Relaxed structures from a DFT study of a free-standing 3.11 nm thick (111) film of Ir (Fm-3m); 14 atomic layers, with 7.8 H atoms/nm² adsorbed in an ordered layer on the top face

They can include metastable forms, forms that only their symmetry keeps from distorting, and reference structures, such as a clean host or a free molecule. Many lattices were held, and may come from another functional.

A film (1 H and 28 Ir atoms), relaxed in PBEsol:
29
Lattice="4.0861 2.3591 0 -1.362 2.3591 0 0 0 43.9" pbc="T T F"
Ir 1.365 0.792 7.656
Ir 2.725 3.151 7.655
Ir 0.003 0.005 9.814
Ir 1.365 2.364 9.816
Ir 0.005 1.576 12.01
Ir 2.729 1.576 12.011
Ir 0.007 3.147 14.226
Ir 2.731 3.147 14.225
Ir -1.354 2.357 16.431
Ir 1.369 2.357 16.432
Ir 0.011 1.568 18.641
Ir 1.373 3.927 18.64
Ir 0.013 3.137 20.847
Ir 2.737 3.137 20.848
Ir -1.348 2.347 23.055
Ir 1.375 2.346 23.053
Ir 0.017 1.558 25.261
Ir 1.377 3.916 25.263
Ir 0.019 3.128 27.468
Ir 2.742 3.127 27.473
Ir -1.342 2.339 29.674
Ir 1.382 2.338 29.679
Ir 0.021 1.549 31.87
Ir 1.381 3.907 31.904
Ir 0.018 3.117 34.101
Ir 2.75 3.124 34.09
Ir 2.739 4.689 36.237
Ir 1.381 2.332 36.296
H 1.38 2.336 37.892

A film (1 H and 28 Ir atoms), relaxed in PBEsol:
29
Lattice="4.0861 2.3591 0 -1.362 2.3591 0 0 0 43.9" pbc="T T F"
Ir 1.361 0.802 7.656
Ir 2.723 3.16 7.656
Ir 0 0.014 9.815
Ir 1.361 2.374 9.816
Ir -0.001 1.587 12.011
Ir 2.723 1.587 12.011
Ir 1.36 0.8 14.226
Ir 2.722 3.159 14.226
Ir -0.005 0.013 16.433
Ir 1.357 2.371 16.433
Ir -0.006 1.586 18.643
Ir 2.718 1.586 18.643
Ir 1.353 0.8 20.85
Ir 2.715 3.159 20.85
Ir 1.347 2.372 23.057
Ir 4.071 2.372 23.056
Ir -0.019 1.589 25.264
Ir 2.705 1.588 25.265
Ir 1.336 0.803 27.473
Ir 2.698 3.163 27.474
Ir 1.326 2.376 29.679
Ir 4.052 2.377 29.679
Ir -0.036 1.596 31.89
Ir 2.684 1.594 31.892
Ir 1.314 0.806 34.088
Ir 2.681 3.168 34.074
Ir 1.335 2.394 36.308
Ir 4.008 2.364 36.25
H 1.331 0.818 37.302

A film (1 H and 28 Ir atoms), relaxed in PBEsol:
29
Lattice="4.0861 2.3591 0 -1.362 2.3591 0 0 0 43.9" pbc="T T F"
Ir 1.361 0.801 7.645
Ir 2.723 3.161 7.645
Ir -0.001 0.015 9.804
Ir 1.362 2.374 9.804
Ir -0.001 1.587 12
Ir 2.724 1.587 12.001
Ir 1.36 0.8 14.215
Ir 2.722 3.159 14.215
Ir -0.004 0.012 16.422
Ir 1.358 2.371 16.423
Ir -0.004 1.585 18.633
Ir 2.72 1.585 18.633
Ir 1.357 0.798 20.839
Ir 2.719 3.156 20.839
Ir 1.354 2.368 23.046
Ir 4.079 2.368 23.046
Ir -0.006 1.583 25.254
Ir 2.718 1.582 25.255
Ir 1.355 0.795 27.464
Ir 2.718 3.155 27.463
Ir 1.353 2.366 29.668
Ir 4.077 2.366 29.671
Ir -0.01 1.579 31.88
Ir 2.715 1.58 31.883
Ir 1.354 0.794 34.077
Ir 2.715 3.153 34.075
Ir 0.013 0.02 36.246
Ir 1.334 2.355 36.281
H 2.669 1.553 37.307

A film (1 H and 28 Ir atoms), relaxed in r2SCAN:
29
Lattice="4.0861 2.3591 0 -1.362 2.3591 0 0 0 43.9" pbc="T T F"
Ir 1.357 0.798 7.549
Ir 2.72 3.158 7.55
Ir -0.006 0.012 9.725
Ir 1.356 2.371 9.723
Ir -0.005 1.585 11.937
Ir 2.72 1.586 11.936
Ir 1.356 0.798 14.166
Ir 2.718 3.157 14.168
Ir -0.006 0.012 16.392
Ir 1.357 2.371 16.391
Ir -0.005 1.585 18.616
Ir 2.718 1.584 18.617
Ir 1.356 0.798 20.841
Ir 2.718 3.157 20.841
Ir -0.006 0.012 23.064
Ir 1.356 2.371 23.066
Ir -0.009 1.583 25.291
Ir 2.717 1.584 25.289
Ir 1.355 0.798 27.519
Ir 2.718 3.157 27.513
Ir -0.006 0.011 29.742
Ir 1.357 2.371 29.737
Ir 2.717 1.584 31.948
Ir -0.01 1.582 31.987
Ir 1.358 0.799 34.186
Ir 2.713 3.154 34.201
Ir 1.343 2.363 36.347
Ir 4.072 2.366 36.423
H 4.06 2.359 38.011

A film (1 H and 28 Ir atoms), relaxed in PBEsol:
29
Lattice="4.0861 2.3591 0 -1.362 2.3591 0 0 0 43.9" pbc="T T F"
Ir 1.354 0.797 7.659
Ir 2.717 3.156 7.658
Ir -0.006 0.011 9.817
Ir 1.356 2.371 9.817
Ir -0.005 1.584 12.013
Ir 2.719 1.585 12.014
Ir 1.357 0.798 14.227
Ir 2.719 3.157 14.228
Ir -0.006 0.011 16.434
Ir 1.355 2.37 16.435
Ir -0.004 1.585 18.644
Ir 2.72 1.586 18.643
Ir 1.359 0.799 20.849
Ir 2.72 3.158 20.85
Ir -0.003 0.013 23.055
Ir 1.358 2.372 23.055
Ir 0 1.588 25.262
Ir 2.723 1.587 25.265
Ir 1.363 0.802 27.472
Ir 2.725 3.161 27.473
Ir 0.001 0.015 29.677
Ir 1.36 2.373 29.678
Ir 0.002 1.588 31.884
Ir 2.721 1.586 31.893
Ir 1.362 0.801 34.097
Ir 2.725 3.161 34.074
Ir 0.001 0.015 36.222
Ir 1.37 2.378 36.324
H 2.073 1.212 37.497

A film (1 H and 28 Ir atoms), relaxed in r2SCAN:
29
Lattice="4.0861 2.3591 0 -1.362 2.3591 0 0 0 43.9" pbc="T T F"
Ir 1.358 0.799 7.545
Ir 2.718 3.157 7.544
Ir -0.005 0.012 9.718
Ir 1.357 2.371 9.72
Ir -0.004 1.585 11.932
Ir 2.72 1.585 11.933
Ir 1.357 0.798 14.163
Ir 2.719 3.157 14.163
Ir -0.004 0.013 16.387
Ir 1.357 2.371 16.388
Ir -0.004 1.585 18.613
Ir 2.721 1.586 18.613
Ir 1.359 0.8 20.836
Ir 2.721 3.158 20.837
Ir -0.002 0.014 23.059
Ir 1.359 2.372 23.06
Ir -0.001 1.587 25.283
Ir 2.721 1.586 25.285
Ir 1.361 0.801 27.508
Ir 2.724 3.16 27.512
Ir 0.001 0.015 29.731
Ir 1.36 2.373 29.733
Ir 0.001 1.588 31.955
Ir 2.72 1.585 31.966
Ir 1.366 0.804 34.194
Ir 2.727 3.162 34.159
Ir -0.003 0.013 36.322
Ir 1.364 2.375 36.444
H 2.067 1.208 37.612
